Relaxed point defects in SmZnAsO (P4/nmm)

Each is one defect in a periodic cell, named by the atoms that it adds and removes. Nearby atoms may have rearranged, and its site needn't be the most stable one. Unless it was free, the lattice is the bulk crystal's, which may come from another functional.

One interstitial Sm atom (As16O16Sm17Zn16, charge +2, atomic moments summing to 0.6 μB), relaxed in r2SCAN:
65
Lattice="-7.9906 -7.9906 0 7.9906 -7.9906 0 0 -7.9906 8.9715" pbc="T T T"
Zn -2.917 -8.979 0.003
Zn -0.956 -6.991 0.016
Zn -2.918 -5.003 -0.001
Sm 0.926 -14.982 1.194
As 3.005 -12.978 1.483
As -1.03 -12.909 1.47
As 6.96 -9.062 1.469
As -4.985 -8.996 1.486
As -0.975 -8.965 1.59
As 2.965 -8.96 1.579
As -0.98 -5.015 1.59
As 2.964 -5.021 1.581
Sm -2.984 -14.98 3.349
Sm -2.985 -10.981 3.277
Sm 5.004 -10.989 3.276
Sm 1.007 -6.99 3.331
Sm -6.983 -10.984 3.364
Sm 1.007 -10.986 3.364
Sm -2.981 -6.99 3.382
Sm 1.049 -14.983 4.021
O -2.997 -12.968 4.442
O -4.964 -11.001 4.449
O 3.026 -10.969 4.45
O 4.993 -9.003 4.441
O -4.983 -14.981 4.473
O -6.984 -12.981 4.485
O 5.016 -12.959 4.466
O -1.01 -10.979 4.456
O 6.979 -10.993 4.455
O -2.974 -9.011 4.466
O 1.007 -8.99 4.486
O -0.993 -6.99 4.494
O -1.081 -14.982 4.631
O 1.014 -17.083 4.677
O 3.123 -14.981 4.706
O 1.014 -12.879 4.672
Sm -4.979 -12.981 5.598
Sm 6.995 -12.968 5.608
Sm -0.996 -9.003 5.608
Sm 3.012 -8.988 5.599
Sm -1.087 -17.062 5.697
Sm 3.1 -17.085 5.721
Sm -1.084 -12.902 5.696
Sm 3.098 -12.877 5.719
As 1.003 -18.85 7.287
As -2.852 -14.983 7.292
As 4.857 -14.98 7.285
As 1.002 -11.117 7.287
As -3.004 -18.957 7.403
As 0.982 -14.982 7.356
As -3.001 -11.004 7.401
As -6.968 -14.983 7.461
Zn 0.998 -20.619 8.803
Zn -4.679 -14.986 8.755
Zn 6.637 -14.975 8.77
Zn 0.997 -9.345 8.8
Zn -0.996 -18.867 8.937
Zn 2.945 -14.981 8.946
Zn -0.996 -11.096 8.939
Zn 2.994 -18.893 8.969
Zn 4.907 -16.989 8.969
Zn 0.994 -16.929 8.956
Zn 0.992 -13.034 8.958
Zn 4.906 -12.972 8.97
Zn 2.992 -11.069 8.971

One interstitial Zn atom (As16O16Sm16Zn17, charge +2), loosely relaxed in r2SCAN:
65
Lattice="-7.9906 -7.9906 0 7.9906 -7.9906 0 0 -7.9906 8.9715" pbc="T T T"
Zn -3.024 -12.985 0.036
Zn -0.985 -10.965 0.004
Zn 2.984 -10.969 0.011
Zn -2.974 -8.962 0.03
Zn 0.996 -8.972 0.036
Zn 4.974 -8.969 0.036
Zn -0.964 -6.99 0.036
Zn 2.977 -6.989 0.024
Zn -2.964 -5.001 0.032
Zn 0.998 -5.024 0.046
Zn -0.978 -3.019 0.001
Zn 2.975 -3.013 0.003
Zn 1.023 -15.02 0.883
As -0.924 -13.064 1.531
As 2.925 -13.076 1.527
As -5.084 -8.887 1.517
As 7.081 -8.899 1.515
As -1.013 -9.005 1.61
As 3.004 -9.001 1.607
As -1.006 -4.971 1.613
As 3.006 -4.97 1.609
Sm -2.993 -10.987 3.346
Sm 5.001 -10.985 3.345
Sm -2.981 -14.982 3.374
Sm -6.987 -10.976 3.38
Sm 1.002 -10.994 3.38
Sm -3.002 -6.991 3.38
Sm 1.002 -6.992 3.35
Sm 1.007 -14.981 3.686
O -4.989 -14.982 4.484
O -6.989 -12.978 4.489
O -2.992 -12.973 4.477
O 4.996 -12.97 4.483
O -4.979 -10.981 4.479
O -1.01 -10.99 4.477
O 3.013 -10.991 4.475
O 6.984 -10.982 4.48
O -2.999 -9.001 4.482
O 1.001 -8.994 4.491
O 5.001 -8.999 4.477
O -1.004 -6.991 4.494
O 1.004 -17.024 4.608
O -1.043 -14.982 4.588
O 3.044 -14.984 4.611
O 1.003 -12.938 4.6
Sm -4.986 -12.975 5.605
Sm 6.985 -12.973 5.61
Sm -1.009 -9 5.606
Sm 3.008 -8.999 5.603
Sm -1.038 -17.015 5.685
Sm 3.037 -17.02 5.694
Sm -1.04 -12.947 5.68
Sm 3.037 -12.946 5.688
As 1.002 -18.903 7.336
As -6.985 -14.986 7.288
As -2.877 -14.976 7.325
As 4.898 -14.974 7.334
As 1 -11.094 7.318
As 1.001 -14.987 7.431
As -3.001 -18.965 7.45
As -2.995 -10.984 7.45
Zn -4.78 -14.963 8.729
Zn 6.801 -14.96 8.746
Zn 0.99 -9.198 8.734
Zn 0.994 -20.785 8.792

One interstitial Zn atom (As16O16Sm16Zn17, charge +1, atomic moments summing to 0.6 μB), loosely relaxed in r2SCAN:
65
Lattice="-7.9906 -7.9906 0 7.9906 -7.9906 0 0 -7.9906 8.9715" pbc="T T T"
Zn -3.025 -12.957 0.015
Zn 3.018 -10.958 -0.001
Zn -2.978 -8.992 0.012
Zn 0.997 -8.972 0.03
Zn 4.976 -8.998 0.011
Zn -0.967 -6.992 0.033
Zn 2.983 -6.99 0.014
Zn -2.969 -4.975 0.015
Zn 0.997 -5.022 0.04
Zn 1.023 -15.022 0.967
As -0.985 -12.989 1.535
As 2.978 -13.006 1.529
As -5.029 -8.957 1.517
As 7.023 -8.976 1.516
As -1.009 -8.993 1.599
As 3.004 -8.989 1.593
As -1.006 -4.989 1.6
As 3.002 -4.985 1.595
Sm -2.99 -10.987 3.325
Sm 5.002 -10.986 3.325
Sm 1.005 -6.992 3.347
Sm -2.986 -14.98 3.364
Sm -6.986 -10.974 3.366
Sm 1.005 -10.995 3.364
Sm -2.995 -6.991 3.371
Sm 1.006 -14.979 3.689
O -4.99 -14.982 4.487
O -6.988 -12.98 4.486
O -2.996 -12.973 4.471
O 5 -12.972 4.476
O -4.981 -10.985 4.47
O -1.007 -10.988 4.469
O 3.011 -10.988 4.468
O 6.986 -10.984 4.471
O -2.993 -9 4.474
O 1.003 -8.993 4.489
O 4.999 -8.998 4.469
O -0.997 -6.992 4.492
O 1.005 -17.038 4.606
O -1.057 -14.981 4.586
O 3.061 -14.983 4.607
O 1.003 -12.923 4.603
Sm -4.984 -12.972 5.607
Sm 6.985 -12.972 5.608
Sm -1.008 -9.001 5.607
Sm 3.01 -9.001 5.605
Sm -1.038 -17.018 5.68
Sm 3.041 -17.023 5.685
Sm -1.043 -12.944 5.678
Sm 3.041 -12.943 5.682
As -2.895 -14.977 7.338
As 4.923 -14.976 7.346
As 0.999 -11.081 7.333
As -2.999 -18.965 7.379
As 1.001 -18.912 7.35
As -6.99 -14.98 7.356
As 1 -14.985 7.416
As -2.996 -10.988 7.379
Zn -4.78 -14.963 8.798
Zn 6.796 -14.958 8.836
Zn 0.989 -9.213 8.812
Zn 0.989 -20.765 8.877
Zn -1.024 -18.942 8.965
Zn -1.016 -11.024 8.959
Zn 3.01 -11.01 8.965

O in place of one Sm atom (As16O17Sm15Zn16, charge -3), loosely relaxed in r2SCAN:
64
Lattice="-7.9906 -7.9906 0 7.9906 -7.9906 0 0 -7.9906 8.9715" pbc="T T T"
Zn -4.959 -10.989 0.008
Zn 3.042 -11.007 0.026
Zn -2.993 -9.011 0.017
Zn -0.99 -6.993 0.003
Zn -2.974 -4.972 0.049
Zn 0.994 -5.01 0.022
Zn -1.016 -3.028 0.039
Zn -2.998 -12.912 0.101
Zn -1.04 -10.98 0.052
Zn 0.994 -9.027 0.069
Zn 5.007 -9.03 0.055
Zn 3.02 -6.987 0.068
Zn -6.906 -9.069 0.161
Zn -4.919 -7.058 0.165
O -0.069 -13.975 0.906
As 3.059 -12.965 1.631
As 6.99 -9.059 1.614
As -1.011 -8.951 1.606
As 3.001 -8.998 1.598
As -0.977 -5.031 1.606
As 2.951 -4.978 1.618
As -1.12 -12.779 1.749
As -4.924 -9.045 1.669
Sm 5.013 -11.006 3.332
Sm -2.912 -14.958 3.364
Sm 0.994 -11.059 3.376
Sm -3.028 -10.958 3.424
Sm -6.988 -10.927 3.402
Sm -3.046 -6.994 3.399
Sm 0.997 -6.989 3.376
O 5.002 -9.009 4.442
O 3.021 -6.993 4.445
O -6.989 -12.991 4.526
O -3.019 -12.96 4.519
O 5.027 -12.971 4.501
O -1.022 -10.963 4.514
O 3.029 -10.99 4.464
O 6.974 -11.016 4.493
O -2.978 -9 4.549
O 1.005 -9.002 4.467
O -0.994 -6.994 4.531
O -1.15 -14.973 4.631
O 0.999 -12.828 4.648
O -4.984 -11.004 4.55
O 0.997 -17.14 4.658
O 3.166 -14.981 4.661
Sm -0.968 -16.927 5.596
Sm 2.933 -16.918 5.642
Sm -4.977 -13.011 5.64
Sm -0.948 -13.033 5.618
Sm 2.952 -13.018 5.607
Sm -0.979 -9.01 5.639
Sm 3.031 -9.01 5.586
Sm 6.977 -12.967 5.653
As -6.772 -15.175 7.325
As -3.014 -18.949 7.36
As 1.044 -15.033 7.446
As -2.994 -10.979 7.38
As 0.95 -19.071 7.49
As -3 -14.972 7.451
As 5.076 -14.91 7.521
As 0.998 -11 7.455
Zn 7.141 -15.336 8.75
Zn 1.319 -21.113 8.803

O in place of one Sm atom (As16O17Sm15Zn16, charge -5), loosely relaxed in r2SCAN:
64
Lattice="-7.9906 -7.9906 0 7.9906 -7.9906 0 0 -7.9906 8.9715" pbc="T T T"
Zn 0.99 -12.944 0.01
Zn 0.997 -1.018 0.015
Zn -0.925 -14.979 0.08
Zn 3.343 -6.98 0.118
Zn -5.266 -6.979 0.311
As -0.972 -8.928 1.433
As -0.966 -5.056 1.432
As -1.005 -12.909 1.546
As 3.053 -9.052 1.544
As 6.992 -9.056 1.55
As 2.966 -12.876 1.633
As -5.01 -9.078 1.628
As 3.064 -4.918 1.551
Sm -3.017 -14.978 3.178
Sm -2.979 -11.019 3.323
Sm 5.003 -10.968 3.307
Sm -6.949 -10.925 3.332
Sm -3.003 -6.998 3.267
Sm 0.985 -6.998 3.258
Sm 1.028 -11.066 3.353
O -1.097 -14.978 4.121
O -3.031 -13.027 4.433
O 5.052 -12.978 4.404
O -1.002 -10.971 4.418
O 6.992 -11.025 4.388
O -2.937 -9.003 4.41
O 1.005 -8.977 4.428
O 4.951 -8.955 4.405
O -0.979 -6.997 4.417
O 2.958 -6.993 4.384
O 1.007 -5.014 4.422
O 1.074 -17.112 4.537
O 3.213 -14.984 4.502
O -4.948 -11.025 4.482
O 3.039 -10.959 4.48
O 1.057 -12.861 4.571
Sm -0.931 -16.769 5.395
Sm -0.932 -13.236 5.446
Sm 2.997 -16.902 5.544
Sm 2.998 -13.069 5.547
Sm -4.989 -13.018 5.588
Sm 7.002 -12.964 5.562
Sm -0.991 -9.018 5.573
Sm 3.009 -8.962 5.581
O -0.948 -15.034 6.791
As -2.967 -18.928 7.28
As -2.972 -11.025 7.289
As 1.003 -18.994 7.351
As -7.051 -14.974 7.408
As 5.221 -14.976 7.397
As 1.013 -10.955 7.359
As 1.607 -14.975 7.508
As -3.572 -14.966 7.598
Zn -1.167 -14.984 8.703
Zn -2.916 -20.896 8.892
Zn 3.02 -18.994 8.868
Zn -1 -18.946 8.898
Zn 5.071 -17.042 8.901
Zn 1.062 -16.909 8.884
Zn 1.066 -13.041 8.885
Zn -0.998 -11.008 8.899
Zn 3.033 -10.955 8.871
Zn -3.079 -16.972 8.955
Zn -3.08 -12.974 8.969

O in place of one Zn atom (As16O17Sm16Zn15, charge -2), relaxed in r2SCAN:
64
Lattice="-7.9906 -7.9906 0 7.9906 -7.9906 0 0 -7.9906 8.9715" pbc="T T T"
Zn -1.037 -10.974 0.013
Zn -0.953 -2.978 0.014
As 2.994 -9.186 1.447
As -0.954 -12.992 1.542
As 3.002 -12.562 1.539
As 2.993 -5.166 1.529
As -1.044 -4.998 1.546
As -4.995 -9.248 1.587
As -1.027 -8.977 1.551
As 7.021 -8.973 1.553
O 3.002 -14.347 1.973
Sm -2.961 -15.004 3.297
Sm 1.14 -15.024 3.273
Sm -6.973 -11.024 3.323
Sm -3.008 -11.021 3.31
Sm -3.122 -7.032 3.265
Sm 0.978 -7.019 3.295
Sm 1.033 -10.976 3.367
Sm 4.982 -10.978 3.353
O 1.025 -17.013 4.448
O -0.974 -14.992 4.419
O -2.989 -13.026 4.447
O 1.057 -13.006 4.438
O 4.948 -13.008 4.436
O -0.999 -11.003 4.438
O -3.014 -9.023 4.447
O -1.015 -7.008 4.423
O 2.999 -7.019 4.421
O -2.997 -16.963 4.485
O -4.993 -11.054 4.492
O 6.985 -10.998 4.461
O 1.008 -8.972 4.489
O 0.995 -5.04 4.451
O 3.001 -15.036 4.621
O 3.005 -10.958 4.559
Sm -0.982 -16.957 5.591
Sm 2.999 -17.04 5.641
Sm -4.994 -13.052 5.615
Sm -0.979 -13.023 5.572
Sm 6.97 -13.027 5.581
Sm -1.017 -8.979 5.591
Sm 3 -12.986 5.668
Sm 3 -8.955 5.67
As 0.889 -18.946 7.275
As -2.878 -10.95 7.277
As -2.985 -18.984 7.387
As 0.992 -14.994 7.364
As 5.005 -14.999 7.368
As -6.935 -14.929 7.396
As -3.038 -14.93 7.394
As 0.989 -10.99 7.388
Zn 3 -18.878 8.522
Zn -0.934 -22.965 8.897
Zn 1.096 -20.931 8.903
Zn 0.923 -16.988 8.941
Zn 5.07 -16.987 8.946
Zn 2.997 -15.088 8.905
Zn -1.053 -14.981 8.909
Zn -3.086 -12.941 8.892
Zn 2.999 -11.112 8.946
Zn -6.817 -16.838 8.969
Zn -3.18 -16.839 8.965
Zn 0.962 -13.021 8.966
Zn 5.024 -13.019 8.965

O in place of one Zn atom (As16O17Sm16Zn15, charge -4), loosely relaxed in r2SCAN:
64
Lattice="-7.9906 -7.9906 0 7.9906 -7.9906 0 0 -7.9906 8.9715" pbc="T T T"
Zn 1.417 -13.491 0.121
Zn -6.725 -8.706 0.093
Zn -0.935 -14.983 0.167
O 0.859 -15.06 1.175
As -0.98 -8.957 1.507
As 2.947 -8.955 1.527
As -0.97 -5.03 1.507
As 2.974 -5.047 1.532
As -1.116 -12.825 1.6
As 6.831 -9.172 1.588
As 3.162 -12.822 1.665
As -4.833 -9.16 1.651
Sm -2.97 -14.984 3.3
Sm 1.047 -14.973 3.341
Sm -6.971 -10.977 3.303
Sm -2.987 -11.002 3.336
Sm 1.015 -10.992 3.307
Sm 5.008 -10.969 3.345
Sm -3 -6.997 3.285
Sm 1.004 -6.995 3.281
O -0.994 -14.98 4.449
O 1.003 -8.987 4.428
O -1.004 -6.995 4.399
O 3.011 -6.995 4.405
O 1.004 -4.994 4.413
O -0.975 -18.985 4.494
O -2.995 -16.959 4.498
O 1.023 -16.998 4.469
O 3.058 -14.978 4.505
O -3 -13.007 4.49
O 5.02 -12.992 4.48
O 1.026 -12.947 4.492
O -5.001 -11.021 4.498
O -0.978 -10.976 4.498
O 2.991 -10.954 4.501
O -2.97 -8.984 4.486
Sm -0.98 -16.966 5.617
Sm 3.011 -17.001 5.62
Sm -5.019 -13.033 5.64
Sm -0.994 -12.996 5.616
Sm 3.024 -12.963 5.632
Sm 7.024 -13.019 5.622
Sm -0.974 -8.956 5.626
Sm 2.978 -8.94 5.645
As -7.005 -14.969 7.155
As -3 -18.973 7.336
As -2.968 -14.986 7.337
As 1.043 -14.96 7.321
As -3.023 -11.015 7.329
As 1.01 -18.965 7.37
As 5.041 -14.994 7.412
As 1.009 -10.959 7.405
Zn -0.967 -18.993 8.911
Zn 2.962 -19.006 8.944
Zn 0.987 -16.969 8.916
Zn -3.079 -16.879 8.943
Zn -0.99 -14.986 8.877
Zn 3.015 -14.99 8.912
Zn -3.075 -13.094 8.943
Zn 1.005 -12.975 8.932
Zn -1.014 -11.002 8.905
Zn -2.984 -20.95 8.962
Zn -4.972 -18.978 8.96
Zn 4.964 -17.038 8.954

As in place of one O atom (As17O15Sm16Zn16, charge -1), relaxed in r2SCAN:
64
Lattice="-7.9906 -7.9906 0 7.9906 -7.9906 0 0 -7.9906 8.9715" pbc="T T T"
Zn 1.024 -12.989 0.035
Zn -4.995 -10.952 0.014
Zn 2.991 -11.019 0.012
Zn -6.966 -8.98 0.041
Zn -3.025 -8.986 0.03
Zn -3.027 -4.994 0.034
Zn -4.999 -6.99 0.069
As 2.993 -8.969 1.54
As 2.999 -5.012 1.543
As -1.022 -12.971 1.566
As 2.996 -12.96 1.618
As -4.992 -9.011 1.618
As -0.972 -9.008 1.551
As 6.966 -9.001 1.568
As -0.973 -4.974 1.554
Sm 0.73 -14.979 3.227
Sm -2.682 -6.99 3.161
Sm -3.016 -14.982 3.347
Sm -7.01 -10.976 3.326
Sm -2.974 -10.978 3.327
Sm 0.982 -10.994 3.325
Sm 5.016 -10.993 3.327
Sm 1.038 -6.99 3.329
As 3.035 -14.977 4.435
O -4.995 -11.044 4.442
O 2.996 -10.928 4.442
O 0.911 -17.056 4.495
O -4.994 -14.981 4.489
O -1.079 -14.98 4.547
O -3.009 -12.988 4.489
O 0.912 -12.902 4.498
O 5.093 -12.901 4.474
O -0.997 -10.99 4.478
O 6.993 -10.98 4.478
O -2.901 -9.072 4.479
O 1.01 -8.984 4.478
O 4.981 -8.983 4.49
O -0.916 -6.991 4.514
O 1.01 -4.997 4.477
Sm -1.007 -17.005 5.649
Sm -5.003 -12.999 5.633
Sm 6.984 -12.963 5.634
Sm -1.006 -9.008 5.635
Sm 2.988 -8.973 5.634
Sm -1.008 -12.955 5.65
Sm 2.985 -17.227 5.761
Sm 2.98 -12.731 5.765
As 0.994 -14.977 7.344
As -2.98 -18.959 7.402
As 0.979 -18.998 7.396
As -6.967 -14.983 7.425
As -3.022 -14.979 7.433
As 5.024 -14.978 7.355
As -2.98 -11.004 7.405
As 0.981 -10.962 7.402
Zn 1.011 -16.952 8.942
Zn -0.957 -14.983 8.923
Zn 3.006 -14.982 8.889
Zn 6.97 -14.982 8.932
Zn -0.994 -18.982 8.96
Zn 4.987 -16.954 8.952
Zn 1.012 -13.007 8.952
Zn 4.988 -13.005 8.956
Zn -0.995 -10.982 8.962

As in place of one Sm atom (As17O16Sm15Zn16, charge -2), loosely relaxed in r2SCAN:
64
Lattice="-7.9906 -7.9906 0 7.9906 -7.9906 0 0 -7.9906 8.9715" pbc="T T T"
Zn 1.013 -8.959 0.022
Zn -4.996 -6.99 0.029
Zn 2.963 -6.989 0.028
Zn 1.011 -5.026 0.037
Zn -0.976 -14.98 0.072
Zn 0.995 -12.994 0.081
Zn -6.998 -8.978 0.084
As 3.034 -12.96 1.55
As -1.019 -12.956 1.591
As -4.96 -9.01 1.554
As -1.013 -9.002 1.551
As 3.022 -9.015 1.568
As 6.965 -9.015 1.589
As -1.022 -4.98 1.551
As 3.029 -4.969 1.572
Sm -2.963 -14.977 3.302
Sm -6.994 -10.977 3.285
Sm -2.991 -10.98 3.308
Sm 0.997 -11 3.292
Sm 5 -10.99 3.309
Sm -2.99 -6.986 3.278
Sm 1.016 -6.991 3.288
As 0.928 -14.938 4.109
O 1.003 -8.984 4.443
O -0.982 -6.989 4.433
O 3.003 -6.99 4.446
O 1.003 -4.999 4.442
O 0.97 -17.129 4.514
O 3.156 -14.966 4.484
O -3.003 -12.972 4.473
O 5.017 -12.975 4.459
O 0.967 -12.88 4.515
O -4.989 -10.992 4.451
O -1.003 -10.963 4.465
O 2.993 -10.987 4.457
O 6.98 -11.014 4.458
O -2.976 -8.99 4.451
O 4.991 -8.993 4.466
O -1.095 -14.966 4.55
Sm -1.011 -17.02 5.632
Sm 2.985 -16.957 5.572
Sm -5.004 -12.977 5.593
Sm 3.01 -12.995 5.598
Sm 6.996 -12.994 5.598
Sm -0.999 -8.973 5.597
Sm 2.991 -8.99 5.593
Sm -1.038 -12.934 5.658
As -3.003 -18.984 7.3
As 1.019 -14.978 7.333
As -3 -10.966 7.297
As 0.984 -18.988 7.411
As -6.994 -14.983 7.417
As -3.001 -14.98 7.383
As 5.009 -14.977 7.427
As 0.983 -10.979 7.414
Zn -4.967 -18.964 8.929
Zn -1.04 -19.002 8.944
Zn 3.027 -18.991 8.924
Zn -3.012 -17.004 8.936
Zn -0.965 -14.982 8.943
Zn -3.01 -12.953 8.927
Zn -1.043 -10.961 8.946
Zn -2.97 -20.94 8.97
Zn 5.014 -17.003 8.97

As in place of one Sm atom (As17O16Sm15Zn16, charge -1, atomic moments summing to 0.6 μB), loosely relaxed in r2SCAN:
64
Lattice="-7.9906 -7.9906 0 7.9906 -7.9906 0 0 -7.9906 8.9715" pbc="T T T"
Zn 1.001 -8.995 0.005
Zn -4.997 -6.991 0.022
Zn 1.001 -4.988 0.011
Zn -0.972 -14.982 0.062
Zn 0.995 -12.998 0.072
Zn -6.996 -8.977 0.071
As -1.012 -4.983 1.548
As 3.028 -12.967 1.558
As -1.027 -12.947 1.577
As -4.965 -9.007 1.559
As -1.006 -8.996 1.55
As 3.004 -8.997 1.557
As 6.965 -9.024 1.577
As 3.009 -4.988 1.557
Sm -2.962 -14.978 3.313
Sm -2.991 -10.983 3.311
Sm 0.997 -11.016 3.31
Sm 5 -10.987 3.31
Sm -6.993 -10.95 3.313
Sm -3.025 -6.987 3.31
Sm 1.001 -6.988 3.295
As 0.925 -14.932 3.926
O 1 -8.989 4.439
O -0.998 -6.988 4.439
O 3 -6.989 4.439
O 0.999 -4.991 4.442
O 0.978 -17.028 4.534
O -0.993 -14.968 4.527
O 3.071 -14.968 4.538
O -2.993 -12.986 4.473
O 0.976 -12.975 4.523
O 5.007 -12.976 4.465
O -4.993 -10.987 4.456
O -0.996 -10.981 4.469
O 2.989 -10.991 4.459
O 6.987 -10.996 4.464
O -2.986 -8.991 4.458
O 5 -8.981 4.467
Sm 3.003 -16.979 5.613
Sm -5.008 -12.984 5.595
Sm 3.025 -12.975 5.634
Sm 6.997 -12.991 5.602
Sm -0.997 -8.974 5.598
Sm 2.987 -8.984 5.592
Sm -1.017 -17.02 5.651
Sm -1.042 -12.936 5.67
As -3 -18.976 7.313
As -3 -10.974 7.312
As 0.997 -18.998 7.395
As -6.989 -14.983 7.409
As -3 -14.981 7.373
As 1.005 -14.979 7.392
As 5.03 -14.979 7.408
As 1 -10.972 7.392
Zn -4.966 -18.963 8.939
Zn -1.028 -18.992 8.936
Zn 3.023 -18.993 8.938
Zn -3.01 -12.959 8.94
Zn -1.027 -10.969 8.934
Zn -2.976 -20.945 8.965
Zn -3.01 -16.998 8.95
Zn 5.01 -17.001 8.969
Zn -1 -14.981 8.953
Zn 3.008 -14.982 8.959

Sm in place of one O atom (As16O15Sm17Zn16, charge +1, atomic moments summing to 1.1 μB), loosely relaxed in r2SCAN:
64
Lattice="-7.9906 -7.9906 0 7.9906 -7.9906 0 0 -7.9906 8.9715" pbc="T T T"
Zn 1.015 -8.939 0.007
Zn -5.014 -6.993 0.013
Zn -0.996 -6.989 0.024
Zn 3.006 -6.993 0.018
Zn 1.011 -5.042 0.008
Zn 2.979 -11.061 0.159
Zn -5.015 -10.914 0.157
Zn -3.06 -8.906 0.186
Zn -3.068 -5.08 0.188
As -1.128 -12.623 1.49
As 6.866 -9.349 1.49
As 2.982 -8.982 1.586
As -0.976 -8.916 1.63
As -0.983 -5.06 1.63
As 2.979 -5.003 1.585
As 2.885 -13.076 1.75
As -5.099 -8.898 1.749
Sm 0.3 -14.98 1.861
Sm -2.984 -14.982 3.241
Sm -6.925 -11.005 3.424
Sm -2.923 -10.976 3.366
Sm 1.066 -10.968 3.423
Sm 5.068 -10.998 3.367
Sm -2.839 -6.993 3.386
Sm 1.015 -6.991 3.361
O -0.771 -14.982 4.145
Sm 1.632 -14.981 4.409
O -2.917 -16.912 4.464
O -4.955 -14.982 4.456
O -2.918 -13.052 4.464
O -4.897 -11.088 4.518
O 3.094 -10.886 4.519
O -0.959 -18.97 4.559
O -6.953 -13.002 4.553
O 5.029 -12.983 4.569
O -0.958 -10.996 4.557
O -2.959 -8.993 4.57
O 1.038 -8.972 4.551
O -0.934 -6.992 4.592
O 1.165 -17.125 4.757
O 1.166 -12.836 4.759
Sm -0.97 -16.96 5.611
Sm -0.97 -13.006 5.611
Sm -4.917 -13.057 5.659
Sm 7.056 -12.976 5.705
Sm -0.933 -9 5.706
Sm 3.075 -8.917 5.657
Sm 3.2 -17.307 5.929
Sm 3.2 -12.655 5.933
As 4.821 -14.987 7.262
As 1.051 -18.951 7.401
As 0.986 -14.982 7.369
As -3.022 -11.16 7.447
As 1.051 -11.015 7.401
As -3.018 -18.811 7.451
As -3.007 -14.983 7.452
As -7.074 -14.986 7.566
Zn 6.613 -14.988 8.815
Zn 0.931 -20.797 8.948
Zn -0.983 -18.744 8.907
Zn 4.924 -17.076 8.933
Zn 4.925 -12.898 8.933
Zn -0.987 -11.218 8.898
Zn 0.936 -9.17 8.951

Sm in place of one O atom (As16O15Sm17Zn16, charge +3), loosely relaxed in r2SCAN:
64
Lattice="-7.9906 -7.9906 0 7.9906 -7.9906 0 0 -7.9906 8.9715" pbc="T T T"
Zn 3 -11.03 0.041
Zn -4.99 -10.939 0.043
Zn -3.018 -8.96 0.071
Zn 3.055 -6.987 0.143
Zn -3.02 -5.026 0.069
Zn 1.006 -9.115 0.173
Zn -1.161 -6.997 0.217
Zn 1.005 -4.869 0.191
As -1.042 -12.961 1.471
As 6.95 -9.01 1.469
As 2.966 -13.02 1.628
As -5.025 -8.954 1.631
As 3.06 -9.034 1.609
As 3.063 -4.944 1.615
As -1.04 -9.037 1.657
As -1.043 -4.953 1.657
Sm 0.762 -14.982 2.375
Sm -2.943 -14.982 3.297
Sm -2.955 -11.004 3.276
Sm 5.036 -10.972 3.274
Sm 0.989 -6.993 3.308
Sm -6.945 -10.998 3.37
Sm 1.047 -10.979 3.37
Sm -3.027 -6.992 3.4
O -0.779 -14.983 4.353
O 3.021 -6.993 4.416
O -2.945 -16.942 4.459
O -2.944 -13.024 4.461
O 5 -12.948 4.495
O -4.925 -11.089 4.461
O -0.984 -10.988 4.467
O 7.005 -10.989 4.465
O 3.066 -10.887 4.461
O -2.991 -9.027 4.497
O 1.017 -8.976 4.48
O -1.003 -6.994 4.492
O 1.016 -5.01 4.479
O 1.098 -17.098 4.687
O 1.099 -12.87 4.687
Sm 1.328 -14.985 5.221
Sm -4.972 -13.063 5.614
Sm 7.023 -12.996 5.613
Sm -0.967 -8.981 5.615
Sm 3.018 -8.913 5.614
Sm -1.086 -17.105 5.658
Sm -1.084 -12.861 5.659
Sm 3.219 -17.353 5.815
Sm 3.218 -12.615 5.815
As 4.837 -14.979 7.269
As 1.023 -18.981 7.394
As -2.968 -18.899 7.424
As -7.002 -14.982 7.392
As -2.973 -14.985 7.406
As -2.965 -11.064 7.427
As 1.024 -10.99 7.398
As 0.908 -14.977 7.854
Zn 6.862 -14.978 8.765
Zn 1.016 -20.93 8.898
Zn -0.976 -18.93 8.949
Zn 4.942 -16.973 8.89
Zn -4.966 -14.984 8.918
Zn 4.941 -12.98 8.893
Zn 1.016 -9.035 8.893
Zn -0.976 -11.036 8.952

Sm in place of one O atom (As16O15Sm17Zn16, charge +5), loosely relaxed in r2SCAN:
64
Lattice="-7.9906 -7.9906 0 7.9906 -7.9906 0 0 -7.9906 8.9715" pbc="T T T"
Zn -0.997 -3.092 0.001
Zn 2.968 -11.052 0.122
Zn -5.029 -10.92 0.116
Zn 1.017 -9.028 0.084
Zn -1.048 -6.992 0.06
Zn 3.022 -6.993 0.116
Zn -3.045 -5.078 0.143
Zn 1.014 -4.954 0.082
Zn -3.047 -8.897 0.15
As -1.166 -12.948 1.395
As 6.833 -9.019 1.404
As -0.996 -8.976 1.631
As 3.012 -9.014 1.612
As -0.997 -5.01 1.63
As 3.014 -4.969 1.608
As 2.895 -13.081 1.694
As -5.099 -8.896 1.696
Sm 0.55 -14.988 2.131
Sm -2.957 -14.984 3.305
Sm -2.956 -11.012 3.334
Sm 5.036 -10.964 3.332
Sm -2.795 -6.996 3.286
Sm 1.038 -6.994 3.324
Sm -6.921 -11.034 3.421
Sm 1.071 -10.94 3.424
O -0.586 -14.985 4.312
O 3.049 -6.995 4.421
O -0.985 -18.995 4.493
O -2.891 -16.916 4.48
O -2.889 -13.05 4.481
O -6.961 -13.013 4.523
O 4.904 -13.043 4.523
O -4.899 -11.128 4.509
O -0.985 -10.974 4.492
O 3.093 -10.847 4.508
O 1.03 -8.963 4.527
O -3.087 -8.935 4.526
O -0.963 -6.995 4.499
O 1.167 -17.14 4.772
Sm 1.595 -14.985 4.848
O 1.168 -12.83 4.766
Sm -4.934 -13.098 5.644
Sm 7.025 -12.999 5.628
Sm -0.966 -8.981 5.63
Sm 3.057 -8.88 5.648
Sm -1.002 -17.065 5.67
Sm -0.998 -12.903 5.671
Sm 3.204 -17.492 5.98
Sm 3.202 -12.473 5.976
As 4.74 -14.98 7.212
As 0.997 -18.999 7.439
As -7.028 -14.979 7.415
As -2.982 -14.983 7.421
As 0.992 -10.966 7.435
As -2.997 -18.817 7.486
As 1.009 -14.984 7.521
As -2.999 -11.139 7.484
Zn 6.768 -14.986 8.624
Zn 4.86 -12.956 8.848
Zn 0.971 -20.916 8.907
Zn 4.86 -16.999 8.857
Zn -4.992 -14.984 8.938
Zn 0.969 -9.045 8.904
Zn -0.995 -18.876 8.97
